Relaxed surfaces of YCuAs2 (P4/nmm)

Miller indices refer to the conventional cell with roughly a = 3.9 Å, c = 9.9 Å. A slab's termination, or an adsorbate's site, needn't be the most stable one. Unless it was free, the lattice is the bulk crystal's, which may come from another functional.

A (001) slab (8 As, 4 Cu and 4 Y atoms), relaxed in RPBE:
16
Lattice="3.9415 0 0 0 7.883 0 0 0 25.3142" pbc="T T F"
As 2.956 3.638 7.479
As 0.985 5.183 7.863
Y 0.985 3.122 9.941
Y 0.985 6.827 10.316
As 2.956 1.055 10.843
As 2.956 4.907 11.165
Cu 0.985 1.078 12.607
Cu 2.956 7.051 12.612
Cu 2.956 2.863 12.707
Cu 0.985 4.773 12.702
As 0.985 6.917 14.149
As 0.985 2.887 14.471
Y 2.956 4.998 14.999
Y 2.956 0.819 15.373
As 2.956 6.642 17.451
As 0.985 0.303 17.835

A (001) slab with CH3 added as an adsorbate (16 As, 1 C, 8 Cu, 3 H and 8 Y atoms), relaxed in RPBE with the first 24 atoms held:
36
Lattice="7.883 0 0 0 7.883 0 0 0 25.3142" pbc="T T F"
As 2.956 3.638 6.229
As 6.898 3.638 6.229
As 0.985 5.183 6.613
As 4.927 5.183 6.613
Y 0.985 3.122 8.691
Y 4.927 3.122 8.691
Y 0.985 6.827 9.066
Y 4.927 6.827 9.066
As 2.956 1.055 9.593
As 6.898 1.055 9.593
As 2.956 4.907 9.915
As 6.898 4.907 9.915
Cu 0.985 1.078 11.357
Cu 4.927 1.078 11.357
Cu 2.956 7.051 11.362
Cu 6.898 7.051 11.362
Cu 2.956 2.863 11.457
Cu 6.898 2.863 11.457
Cu 0.985 4.773 11.452
Cu 4.927 4.773 11.452
As 0.985 6.917 12.899
As 4.927 6.917 12.899
As 0.985 2.887 13.221
As 4.927 2.887 13.221
Y 2.958 5.001 13.753
Y 6.896 5.001 13.753
Y 3.004 0.825 14.094
Y 6.85 0.825 14.094
As 3.067 6.592 16.282
As 6.787 6.592 16.282
As 0.985 0.124 16.393
As 4.927 0.395 16.547
C 0.985 0.818 18.273
H 0.086 1.427 18.416
H 1.885 1.427 18.416
H 0.985 7.852 18.964
